Relaxed surfaces of RhTaO4 (I41md)

Miller indices refer to the conventional cell with roughly a = 6.6 Å, c = 6.0 Å. A slab's termination, or an adsorbate's site, needn't be the most stable one. Unless it was free, the lattice is the bulk crystal's, which may come from another functional.

A (100) slab with H added as an adsorbate (HO24Rh6Ta6), relaxed in r2SCAN with the first 22 atoms held:
37
Lattice="6.0311 0 0 0 6.6811 0 0 0 24.2746" pbc="T T F"
O 4.497 0 6.201
O 1.504 0 6.293
Ta 3.04 0 7.322
O 5.923 2.014 7.446
O 3.086 2.084 7.41
O 3.086 4.597 7.41
O 5.923 4.667 7.446
Rh 1.468 3.341 7.501
Rh 5.997 0 7.559
Ta 4.565 3.341 7.772
O 1.53 0 8.902
O 4.414 0 8.865
O 1.505 3.341 9.469
O 4.593 3.341 9.634
Ta 1.598 0 10.887
Rh 4.506 0 10.887
O 0.032 1.366 10.887
O 2.964 1.354 10.887
Ta 0.234 3.341 10.887
Rh 3.001 3.341 10.887
O 0.032 5.315 10.887
O 2.964 5.327 10.887
O 4.591 3.334 12.179
O 1.5 3.338 12.296
O 4.424 0.007 12.935
O 1.549 6.679 12.956
Ta 4.546 3.342 14.033
Rh 5.977 0.005 14.281
O 5.898 2.028 14.415
Rh 1.446 3.353 14.353
O 3.082 4.631 14.443
O 5.891 4.67 14.389
Ta 3.147 6.678 14.36
O 3.076 2.062 14.458
O 1.487 6.651 15.614
O 4.458 0.019 15.657
H 1.327 0.552 16.362

A (100) slab with H added as an adsorbate (HO24Rh6Ta6), relaxed in r2SCAN with the first 22 atoms held:
37
Lattice="6.0311 0 0 0 6.6811 0 0 0 24.2746" pbc="T T F"
O 4.497 0 6.201
O 1.504 0 6.293
Ta 3.04 0 7.322
O 5.923 2.014 7.446
O 3.086 2.084 7.41
O 3.086 4.597 7.41
O 5.923 4.667 7.446
Rh 1.468 3.341 7.501
Rh 5.997 0 7.559
Ta 4.565 3.341 7.772
O 1.53 0 8.902
O 4.414 0 8.865
O 1.505 3.341 9.469
O 4.593 3.341 9.634
Ta 1.598 0 10.887
Rh 4.506 0 10.887
O 0.032 1.366 10.887
O 2.964 1.354 10.887
Ta 0.234 3.341 10.887
Rh 3.001 3.341 10.887
O 0.032 5.315 10.887
O 2.964 5.327 10.887
O 4.592 3.347 12.168
O 1.504 3.345 12.304
O 4.37 6.672 12.944
O 1.544 6.66 12.966
Ta 4.568 3.326 14.021
Rh 5.972 6.673 14.281
O 5.924 2.017 14.376
Rh 1.49 3.332 14.394
O 5.914 4.642 14.437
Ta 2.956 6.674 14.382
O 3.137 2.032 14.484
O 3.142 4.626 14.52
O 1.504 6.667 15.53
O 4.521 0.031 15.735
H 4.717 6.017 16.37

A (100) slab with CH3 added as an adsorbate (CH3O24Rh6Ta6), relaxed in r2SCAN with the first 22 atoms held:
40
Lattice="6.0311 0 0 0 6.6811 0 0 0 24.2746" pbc="T T F"
O 4.497 0 6.201
O 1.504 0 6.293
Ta 3.04 0 7.322
O 5.923 2.014 7.446
O 3.086 2.084 7.41
O 3.086 4.597 7.41
O 5.923 4.667 7.446
Rh 1.468 3.341 7.501
Rh 5.997 0 7.559
Ta 4.565 3.341 7.772
O 1.53 0 8.902
O 4.414 0 8.865
O 1.505 3.341 9.469
O 4.593 3.341 9.634
Ta 1.598 0 10.887
Rh 4.506 0 10.887
O 0.032 1.366 10.887
O 2.964 1.354 10.887
Ta 0.234 3.341 10.887
Rh 3.001 3.341 10.887
O 0.032 5.315 10.887
O 2.964 5.327 10.887
O 4.58 3.343 12.148
O 1.503 3.342 12.253
O 1.54 6.678 12.879
O 4.427 6.68 12.91
Ta 4.568 3.342 14.021
Rh 5.995 0 14.217
O 5.93 2.01 14.311
O 5.93 4.669 14.323
O 3.104 2.074 14.416
Rh 1.483 3.338 14.44
O 3.101 4.605 14.428
Ta 3.033 6.68 14.463
O 1.49 0.01 15.484
O 4.512 6.677 15.566
C 1.376 3.346 16.454
H 0.588 2.656 16.756
H 2.334 2.997 16.84
H 1.171 4.37 16.761

A (100) slab with CH3 added as an adsorbate (CH3O24Rh6Ta6), relaxed in r2SCAN with the first 22 atoms held:
40
Lattice="6.0311 0 0 0 6.6811 0 0 0 24.2746" pbc="T T F"
O 4.497 0 6.201
O 1.504 0 6.293
Ta 3.04 0 7.322
O 5.923 2.014 7.446
O 3.086 2.084 7.41
O 3.086 4.597 7.41
O 5.923 4.667 7.446
Rh 1.468 3.341 7.501
Rh 5.997 0 7.559
Ta 4.565 3.341 7.772
O 1.53 0 8.902
O 4.414 0 8.865
O 1.505 3.341 9.469
O 4.593 3.341 9.634
Ta 1.598 0 10.887
Rh 4.506 0 10.887
O 0.032 1.366 10.887
O 2.964 1.354 10.887
Ta 0.234 3.341 10.887
Rh 3.001 3.341 10.887
O 0.032 5.315 10.887
O 2.964 5.327 10.887
O 4.592 3.34 12.175
O 1.5 3.339 12.297
O 4.426 0.001 12.936
O 1.544 6.677 12.961
Ta 4.548 3.34 14.029
Rh 5.977 0.003 14.294
O 5.897 2.021 14.403
Rh 1.448 3.344 14.355
O 3.082 4.624 14.44
O 5.893 4.663 14.409
Ta 3.136 6.674 14.353
O 3.082 2.06 14.45
O 1.499 0.005 15.609
O 4.44 0.01 15.664
H 1.122 1.67 16.781
C 1.325 0.599 16.886
H 0.484 0.126 17.391
H 2.245 0.46 17.456
